Relaxed structures from a DFT study of the reaction Ru(PhEt)(chd)* → Ru(cyclo[CH2CHCHCHCHCH])(PhEt)* + H* on Ru(0001) precovered with 10.1 H per nm²

They can include metastable forms and reference structures, such as a clean host or a free molecule. Learned potentials proposed many of the starting structures, and made any amorphous part.

A slab (H16Ru100), relaxed in rev-vdW-DF2 with the first 50 atoms held:
116
Lattice="13.5531 0 0 -6.7765 11.7373 0 0 0 27.5" pbc="T T F"
Ru 0 1.565 6
Ru 2.711 1.565 6
Ru 5.421 1.565 6
Ru 8.132 1.565 6
Ru 10.842 1.565 6
Ru -1.355 3.912 6
Ru 1.355 3.912 6
Ru 4.066 3.912 6
Ru 6.777 3.912 6
Ru 9.487 3.912 6
Ru -2.711 6.26 6
Ru 0 6.26 6
Ru 2.711 6.26 6
Ru 5.421 6.26 6
Ru 8.132 6.26 6
Ru -4.066 8.607 6
Ru -1.355 8.607 6
Ru 1.355 8.607 6
Ru 4.066 8.607 6
Ru 6.776 8.607 6
Ru -5.421 10.955 6
Ru -2.711 10.955 6
Ru 0 10.955 6
Ru 2.711 10.955 6
Ru 5.421 10.955 6
Ru 1.355 0.782 8.138
Ru 4.066 0.782 8.138
Ru 6.777 0.782 8.138
Ru 9.487 0.782 8.138
Ru 12.198 0.782 8.138
Ru 0 3.13 8.138
Ru 2.711 3.13 8.138
Ru 5.421 3.13 8.138
Ru 8.132 3.13 8.138
Ru 10.843 3.13 8.138
Ru -1.355 5.477 8.138
Ru 1.355 5.477 8.138
Ru 4.066 5.477 8.138
Ru 6.777 5.477 8.138
Ru 9.487 5.477 8.138
Ru -2.711 7.825 8.138
Ru 0 7.825 8.138
Ru 2.711 7.825 8.138
Ru 5.421 7.825 8.138
Ru 8.132 7.825 8.138
Ru -4.066 10.172 8.138
Ru -1.355 10.172 8.138
Ru 1.355 10.172 8.138
Ru 4.066 10.172 8.138
Ru 6.777 10.172 8.138
Ru 5.418 10.955 10.246
Ru 0.003 1.56 10.251
Ru 2.705 1.568 10.259
Ru 5.422 1.565 10.263
Ru 8.134 1.563 10.267
Ru 10.843 1.566 10.273
Ru -1.351 3.91 10.263
Ru 1.361 3.913 10.253
Ru 4.06 3.917 10.257
Ru 6.775 3.915 10.272
Ru 9.486 3.911 10.26
Ru -2.709 6.262 10.261
Ru 0.001 6.258 10.272
Ru 2.715 6.258 10.257
Ru 5.417 6.263 10.26
Ru 8.133 6.257 10.269
Ru -4.067 8.609 10.273
Ru -1.352 8.605 10.267
Ru 1.358 8.605 10.27
Ru 4.071 8.604 10.256
Ru 6.772 8.609 10.266
Ru -5.428 10.957 10.261
Ru -2.708 10.953 10.261
Ru 0.003 10.954 10.265
Ru 2.713 10.953 10.27
Ru 1.358 0.779 12.348
Ru 2.723 3.14 12.347
Ru 5.407 3.151 12.338
Ru 4.081 5.462 12.322
Ru 6.742 5.5 12.346
Ru 5.429 7.808 12.326
Ru 6.775 10.179 12.337
Ru 4.047 0.794 12.361
Ru 6.751 0.794 12.39
Ru 9.494 0.779 12.395
Ru 12.231 0.763 12.358
Ru -0.001 3.129 12.352
Ru 8.127 3.152 12.397
Ru 10.844 3.156 12.367
Ru -1.374 5.46 12.367
Ru 1.39 5.459 12.36
Ru 9.495 5.475 12.367
Ru -2.714 7.808 12.393
Ru 0.008 7.822 12.395
Ru 2.744 7.805 12.363
Ru 8.096 7.822 12.366
Ru -4.08 10.185 12.358
Ru -1.376 10.184 12.388
Ru 1.358 10.171 12.395
Ru 4.099 10.154 12.36
H 5.396 0.014 13.44
H 8.131 0.005 13.425
H 2.702 1.583 13.437
H -1.311 2.34 13.411
H 6.757 2.369 13.422
H 9.489 2.366 13.422
H 0.027 4.653 13.412
H 8.121 4.705 13.419
H -1.363 7.026 13.427
H 1.402 7.014 13.418
H 9.477 7.027 13.42
H -2.722 9.404 13.42
H -0.001 9.389 13.425
H 2.758 9.365 13.412
H 8.084 9.415 13.424
H 4.116 11.713 13.417
